Relaxed surfaces of MgGa2SiN4 (Pmn21)

Miller indices refer to the conventional cell with roughly a = 6.4 Å, b = 5.4 Å, c = 5.1 Å. A slab's termination, or an adsorbate's site, needn't be the most stable one. Unless it was free, the lattice is the bulk crystal's, which may come from another functional.

A (110) slab (12 Ga, 6 Mg, 24 N and 6 Si atoms), relaxed in r2SCAN:
48
Lattice="5.0908 0 0 0 8.3681 0 0 0 25.9454" pbc="T T F"
Mg 5.062 7.709 7.179
N 3.069 7.873 7.251
N 0.63 5.888 7.615
Ga 2.435 6.188 7.712
N 3.167 2.204 8.277
Ga 4.991 2.283 8.447
Si 2.572 0.59 8.483
N 0.801 0.648 8.565
N 3.349 5.214 9.058
Si 0.007 5.3 9.083
Ga 2.549 3.527 9.508
N 0.612 3.686 9.457
N 3.131 0.027 10.08
Ga 5.08 8.233 10.211
N 0.478 6.356 10.445
Mg 2.588 6.455 10.575
Mg 0.034 2.931 11.334
N 3.021 3.006 11.386
Ga 2.545 1.106 11.573
N 0.594 0.97 11.704
Ga 5.089 5.839 12.269
N 3.149 5.686 12.396
Si 2.537 4.081 12.694
N 0.793 4.154 12.78
N 3.339 0.332 13.165
Si 5.082 0.405 13.252
N 0.604 7.168 13.549
Ga 2.544 7.015 13.676
N 3.139 3.516 14.242
Ga 0 3.38 14.373
N 0.476 1.48 14.559
Mg 2.58 1.555 14.612
Mg 0.043 6.399 15.371
N 3.023 6.498 15.5
Ga 2.534 4.621 15.734
N 0.585 4.459 15.865
Ga 0.003 0.959 16.437
N 3.158 0.8 16.489
N 0.803 7.64 16.887
Si 2.553 7.554 16.862
N 3.347 3.838 17.381
Ga 2.446 2.203 17.498
Si 0.027 3.896 17.462
N 0.622 2.282 17.668
Ga 4.981 6.665 18.234
N 3.175 6.966 18.331
N 0.524 4.981 18.694
Mg 2.516 5.145 18.766

A (010) slab (8 Ga, 4 Mg, 16 N and 4 Si atoms), relaxed in r2SCAN:
32
Lattice="5.0908 0 0 0 6.4035 0 0 0 23.2632" pbc="T T F"
N 0.623 1.751 7.232
N 0.623 4.652 7.232
Ga 2.413 1.637 7.437
Ga 2.413 4.767 7.437
Si 0.052 3.202 7.914
N 3.371 3.202 7.859
Mg 0.028 0 7.978
N 3.062 0 8.207
N 0.472 3.202 9.682
Si 2.532 0 9.932
Mg 2.583 3.202 9.873
N 0.795 0 9.992
N 3.15 1.422 10.707
Ga 0.008 1.613 10.691
Ga 0.008 4.79 10.691
N 3.15 4.981 10.707
Ga 2.554 1.588 12.572
N 0.604 1.779 12.556
N 0.604 4.624 12.556
Ga 2.554 4.815 12.572
N 3.341 3.202 13.271
Si 5.078 3.202 13.331
Mg 0.038 0 13.39
N 3.018 0 13.581
N 0.517 3.202 15.057
Si 2.598 0 15.349
Mg 2.573 3.202 15.285
N 0.825 0 15.404
Ga 4.958 1.565 15.826
Ga 4.958 4.838 15.826
N 3.169 1.45 16.031
N 3.169 4.953 16.031

A (230) slab (28 Ga, 14 Mg, 56 N and 14 Si atoms), relaxed in r2SCAN:
112
Lattice="5.0908 0 0 0 22.0254 0 0 0 26.8284" pbc="T T F"
N 0.644 3.221 7.247
Mg 5.072 5.082 7.178
N 3.083 5.234 7.283
Ga 2.442 3.493 7.385
N 3.374 2.257 8.51
Si 0.053 2.291 8.55
N 0.627 0.69 8.688
Si 2.577 6.078 8.687
N 0.807 6.121 8.777
N 3.17 7.703 8.796
Mg 5.061 13.283 8.762
Ga 2.419 0.705 8.919
N 0.631 11.419 8.864
N 3.07 13.431 8.872
Ga 4.995 7.743 8.982
Ga 2.437 11.691 9.014
N 0.474 3.157 10.104
Ga 5.087 5.03 10.241
N 3.137 5.233 10.152
N 3.35 10.495 10.162
Si 0.008 10.57 10.198
Mg 0.025 21.564 10.198
Mg 2.596 3.257 10.262
Ga 2.552 8.75 10.27
N 0.615 8.918 10.255
Si 2.571 14.27 10.279
N 3.161 15.899 10.346
N 0.798 14.313 10.371
N 0.611 19.654 10.416
N 3.057 21.661 10.402
Ga 4.985 15.941 10.519
Ga 2.407 19.868 10.535
N 0.478 11.356 11.737
N 3.345 18.715 11.673
Si 0.007 18.791 11.743
Ga 0.013 2.257 11.768
Ga 2.547 5.989 11.825
Ga 5.077 13.24 11.845
N 3.128 13.435 11.755
Ga 2.542 16.958 11.804
N 0.606 17.136 11.769
Si 2.529 0.467 11.913
N 3.15 2.086 11.878
N 0.598 5.826 11.927
Mg 0.037 7.818 11.947
Mg 2.59 11.428 11.886
N 0.79 0.492 11.965
N 3.025 7.889 12.013
N 3.341 4.902 13.226
N 0.603 3.32 13.299
Si 5.086 4.956 13.324
N 0.464 19.542 13.29
N 3.138 21.619 13.3
Ga 2.543 3.154 13.399
Ga 5.089 10.494 13.43
Ga 2.554 14.21 13.439
Mg 0.034 16.056 13.448
Mg 2.579 19.618 13.38
Ga 0.009 21.463 13.389
Si 2.541 8.692 13.505
N 3.149 10.328 13.53
N 0.593 14.054 13.529
N 3.009 16.132 13.539
N 0.796 8.746 13.603
N 0.479 5.759 14.815
Mg 0.045 2.22 14.942
Mg 2.583 5.83 14.881
N 3.144 7.822 14.902
N 0.604 11.562 14.95
N 3.336 13.156 14.863
Si 5.074 13.181 14.916
Ga 2.531 0.408 14.983
Ga 0.002 7.659 15.003
Ga 5.087 18.715 15.025
N 0.583 0.213 15.073
N 3.024 2.292 15.091
Ga 2.559 11.391 15.061
Si 2.552 16.882 15.085
N 3.151 18.537 15.059
N 0.8 16.958 15.155
Ga 4.952 15.805 16.294
Ga 2.439 19.732 16.31
N 0.511 14.013 16.426
N 3.157 16.019 16.413
N 0.615 19.774 16.482
Si 0.025 21.404 16.549
N 3.344 21.361 16.457
Si 2.554 3.078 16.63
N 3.16 4.73 16.574
Ga 0.006 4.898 16.559
Ga 2.542 8.618 16.587
Mg 0.051 10.391 16.566
Mg 2.57 14.11 16.63
N 0.805 3.153 16.666
N 0.592 8.415 16.676
N 3.02 10.491 16.724
Ga 4.982 1.957 17.814
Ga 2.45 5.904 17.847
Ga 4.964 12.943 17.91
N 0.525 0.217 17.956
N 3.176 2.229 17.964
N 0.625 5.945 18.032
Mg 2.516 0.365 18.067
N 3.352 7.527 18.051
Si 0.031 7.57 18.141
N 3.173 12.958 18.141
N 0.829 11.39 18.318
Si 2.598 11.356 18.278
Ga 4.988 10.155 19.443
N 0.537 8.414 19.545
N 3.19 10.427 19.582
Mg 2.527 8.566 19.65

A (120) slab (20 Ga, 10 Mg, 40 N and 10 Si atoms), relaxed in r2SCAN:
80
Lattice="5.0908 0 0 0 13.8938 0 0 0 27.5369" pbc="T T F"
N 0.642 3.631 7.232
Ga 2.44 3.885 7.4
Mg 5.069 5.489 7.371
N 3.079 5.629 7.499
N 0.627 0.954 8.391
N 3.372 2.529 8.378
Si 0.051 2.561 8.423
Ga 2.419 0.937 8.617
Si 2.572 6.313 8.985
N 0.802 6.347 9.079
N 3.164 7.919 9.281
Ga 4.989 7.934 9.468
N 0.612 11.605 9.788
Mg 0.025 13.525 9.757
Ga 2.408 11.803 9.948
N 3.055 13.605 9.973
N 0.472 3.254 10.062
Mg 2.593 3.332 10.226
N 3.134 5.31 10.346
Ga 5.084 5.096 10.409
Ga 2.544 8.782 10.868
N 0.607 8.955 10.87
N 3.346 10.542 10.962
Si 0.008 10.605 11.017
N 0.793 0.399 11.626
Si 2.532 0.378 11.563
Ga 0.012 2.171 11.609
N 3.149 1.993 11.699
Ga 2.544 5.867 12.093
N 0.595 5.697 12.176
Mg 0.032 7.669 12.427
N 3.021 7.735 12.497
N 0.475 11.203 12.627
Mg 2.585 11.256 12.79
N 3.145 13.258 12.841
Ga 0.007 13.09 12.913
Ga 2.542 2.874 13.331
N 0.602 3.054 13.252
N 3.338 4.633 13.361
Si 5.082 4.674 13.463
Si 2.537 8.358 14.074
N 0.793 8.399 14.176
Ga 5.087 10.158 14.206
N 3.148 9.977 14.285
Ga 2.553 13.835 14.624
Mg 0.039 1.775 14.747
N 0.6 13.667 14.696
N 3.021 1.828 14.909
N 0.476 5.297 15.04
Mg 2.578 5.362 15.11
Ga 5.089 7.164 15.444
N 3.14 7.335 15.361
N 0.604 11.038 15.837
Ga 2.557 10.86 15.928
N 3.338 12.632 15.911
Si 5.078 12.653 15.974
Si 2.554 2.427 16.52
N 0.8 2.49 16.575
N 3.152 4.076 16.667
Ga 5.09 4.249 16.669
Ga 2.538 7.935 17.128
N 0.589 7.721 17.191
Mg 0.048 9.699 17.311
N 3.018 9.777 17.475
Ga 4.953 1.228 17.589
N 0.51 13.32 17.564
N 3.157 1.426 17.749
Mg 2.57 13.4 17.779
Ga 2.444 5.097 18.069
N 0.618 5.112 18.255
N 3.348 6.684 18.458
Si 0.027 6.718 18.552
Ga 4.964 12.095 18.92
Si 2.596 10.471 19.114
N 3.172 12.077 19.146
N 0.827 10.502 19.159
N 0.534 7.402 20.038
Ga 4.986 9.146 20.137
Mg 2.524 7.542 20.166
N 3.187 9.4 20.305
